Relaxed surfaces of Li3AcAs2 (P-3m1)

Miller indices refer to the conventional cell with roughly a = 4.4 Å, c = 7.2 Å. A slab's termination, or an adsorbate's site, needn't be the most stable one. Unless it was free, the lattice is the bulk crystal's, which may come from another functional.

A (01-11) slab (10 Ac, 20 As and 30 Li atoms), relaxed in r2SCAN:
60
Lattice="8.5046 0 0 2.306 8.5516 0 0 0 32.7559" pbc="T T F"
Li 2.365 8.533 8.494
Li 2.018 1.914 8.707
Li 3.088 5.879 8.685
As 4.845 7.845 9.305
As 3.833 3.568 9.477
Ac 6.518 5.125 9.617
Ac 5.304 0.848 9.689
As 8.158 2.295 9.805
As 9.362 6.734 9.812
Li 1.423 4.203 10.364
Li 2.668 8.454 10.817
Li 2.309 1.803 11.336
Li 3.429 5.833 11.277
Li 5.379 7.715 11.943
Li 4.326 3.428 12.012
As 6.072 5.26 12.72
As 4.887 0.959 12.761
Ac 7.729 2.509 12.971
Ac 8.881 6.772 12.969
As 2.016 4.039 13.182
As 3.184 8.32 13.291
Li 2.637 1.592 14.021
Li 3.795 5.847 13.999
Li 4.629 3.324 14.732
Li 5.755 7.634 14.67
Li 5.444 0.813 15.346
Li 6.594 5.113 15.356
As 7.189 2.641 16.138
As 8.353 6.928 16.154
Ac 1.513 4.18 16.358
Ac 2.665 8.453 16.398
As 3.188 1.44 16.618
As 4.331 5.706 16.602
Li 4.933 3.269 17.41
Li 6.089 7.52 17.4
Li 5.748 0.758 18.024
Li 6.929 4.999 18.086
Li 7.74 2.49 18.735
Li 8.888 6.786 18.756
As 9.499 4.314 19.465
As 8.361 0.042 19.574
Ac 2.648 1.573 19.785
Ac 3.803 5.862 19.787
As 5.491 3.122 19.995
As 6.611 7.374 20.036
Li 6.051 0.654 20.744
Li 7.305 4.918 20.813
Li 8.068 2.279 21.42
Li 9.254 6.8 21.479
Li 1.511 4.18 21.939
Li 2.756 8.43 22.392
As 3.321 5.899 22.944
As 2.219 1.786 22.951
Ac 5.073 3.234 23.066
Ac 6.165 7.508 23.139
As 6.544 0.514 23.279
As 7.838 4.788 23.451
Li 8.359 2.167 24.049
Li 9.595 6.755 24.071
Li 1.814 4.1 24.262

A (01-11) slab (5 Ac, 10 As and 15 Li atoms), relaxed in r2SCAN with the first 14 atoms held:
30
Lattice="4.4285 0 0 -2.2143 8.2113 0 0 0 32.0772" pbc="T T F"
As 2.214 4.477 12.764
Ac 0 6.793 12.987
As 0 0.897 13.209
Li 2.214 2.13 14.004
Li 0 3.583 14.682
Li 2.214 5.035 15.361
As 0 6.268 16.155
Ac 0 0.373 16.378
As 2.214 2.688 16.601
Li 0 3.922 17.395
Li 2.214 5.374 18.074
Li 0 6.826 18.752
As 2.214 8.06 19.547
Ac 2.214 2.164 19.769
Li 0 0.05 8.382
Li 2.214 1.562 8.817
As 0 2.666 9.356
As 0 7.298 9.616
Ac 2.214 4.914 9.697
Li 0 0.362 10.735
Li 2.214 1.81 11.453
Li 0 3.231 11.983
As 0 4.486 19.922
Li 2.214 5.724 20.768
Li 0 7.229 21.515
Li 0 0.476 22.343
As 2.214 1.751 22.832
Ac 0 4.021 23.098
As 2.214 6.245 23.302
Li 0 7.637 24.108

A (0001) slab (4 Ac, 8 As and 12 Li atoms), relaxed in r2SCAN:
24
Lattice="4.4285 0 0 0 7.6704 0 0 0 30.3211" pbc="T T F"
Li 0 0.011 8.403
Li 0 2.76 8.816
Li 2.214 6.239 9.056
As 2.214 1.194 9.445
As 0 5.2 9.653
Ac 2.214 3.812 11.454
Ac 0 0.005 11.603
As 0 2.575 13.462
As 2.214 6.377 13.485
Li 2.214 1.279 14.216
Li 0 5.115 14.171
Li 2.214 3.877 15.086
Li 0 7.629 15.235
Li 0 2.556 16.105
Li 2.214 6.391 16.15
As 0 5.129 16.836
As 2.214 1.261 16.859
Ac 2.214 3.83 18.718
Ac 0 0.023 18.867
As 2.214 6.305 20.668
As 0 2.641 20.876
Li 0 5.267 21.265
Li 2.214 1.075 21.505
Li 2.214 3.825 21.918

A (01-12) slab (5 Ac, 10 As and 15 Li atoms), relaxed in r2SCAN:
30
Lattice="4.4285 0 0 0 10.5618 0 0 0 27.4112" pbc="T T F"
As 2.214 4.738 8.06
Li 0 5.921 8.263
Ac 0 2.522 8.437
Li 0 9.564 8.721
Li 2.214 7.62 8.76
As 2.214 0.268 8.936
As 0 7.585 10.447
Li 2.214 9.062 10.889
Li 0 0.086 11.096
Ac 2.214 5.25 11.094
Li 2.214 1.603 11.217
As 0 2.991 11.599
As 2.214 10.327 13.174
Li 0 1.197 13.539
Li 2.214 2.785 13.706
Ac 0 8.066 13.706
Li 0 4.373 13.872
As 2.214 5.805 14.238
As 0 2.58 15.812
Li 2.214 3.968 16.194
Ac 2.214 0.32 16.318
Li 0 5.484 16.315
Li 2.214 7.071 16.522
As 0 8.548 16.964
As 2.214 5.303 18.475
Li 0 6.568 18.69
Li 2.214 8.513 18.651
Ac 0 3.049 18.974
Li 0 10.211 19.148
As 2.214 0.832 19.351

A (01-13) slab (10 Ac, 20 As and 30 Li atoms), relaxed in r2SCAN:
60
Lattice="8.8571 0 0 -2.2143 13.605 0 0 0 26.0337" pbc="T T F"
As 6.643 10.602 8.145
Li 0.139 11.85 8.066
Li 4.287 11.852 8.068
As 2.212 10.379 8.178
Li 6.643 13.276 8.339
Ac -0.018 8.452 8.919
Ac 4.446 8.457 8.902
As 2.217 6.294 9.846
Li 0.002 5.094 9.947
Li 4.425 5.077 9.899
As 6.638 6.294 9.858
As 2.136 0.249 9.993
As 6.72 0.248 9.994
Li 4.429 1.424 9.995
Li 2.217 3.317 10.243
Li 6.64 3.32 10.25
Li -0.001 1.533 10.321
Ac 2.213 11.684 10.91
Ac 6.643 11.625 11.055
Li 2.206 8.095 11.751
Li 6.648 8.076 11.806
As 4.429 3.391 11.883
As 0.007 9.519 11.934
As 4.419 9.516 11.918
As -0.001 3.449 11.987
Li 4.409 6.676 11.994
Li 2.214 5.006 12.123
Li 6.643 5.014 12.132
Li 0.015 6.643 12.109
Ac 2.214 1.306 13.017
Ac 6.643 1.306 13.017
Li 2.199 9.574 13.925
Li 0.001 11.211 13.911
Li 4.429 11.203 13.902
Li 6.662 9.541 14.039
As 2.215 12.768 14.046
As 2.207 6.698 14.1
As 6.653 6.701 14.115
Li 4.423 8.141 14.228
As 6.643 12.826 14.15
Li 0.008 8.122 14.283
Ac 4.428 4.592 14.978
Ac 0.002 4.533 15.124
Li 4.429 1.079 15.712
Li -0.002 12.9 15.791
Li 4.432 12.897 15.784
Li 0 1.188 16.039
As 2.293 2.363 16.041
As 6.565 2.365 16.04
Li 2.212 11.123 16.086
Li 6.646 11.14 16.135
As -0.003 9.923 16.188
As 4.433 9.923 16.175
Ac 2.232 7.765 17.115
Ac 6.626 7.76 17.132
Li 4.429 2.941 17.695
As 4.428 5.615 17.888
As 0.003 5.838 17.855
Li 2.076 4.367 17.968
Li 6.785 4.365 17.966
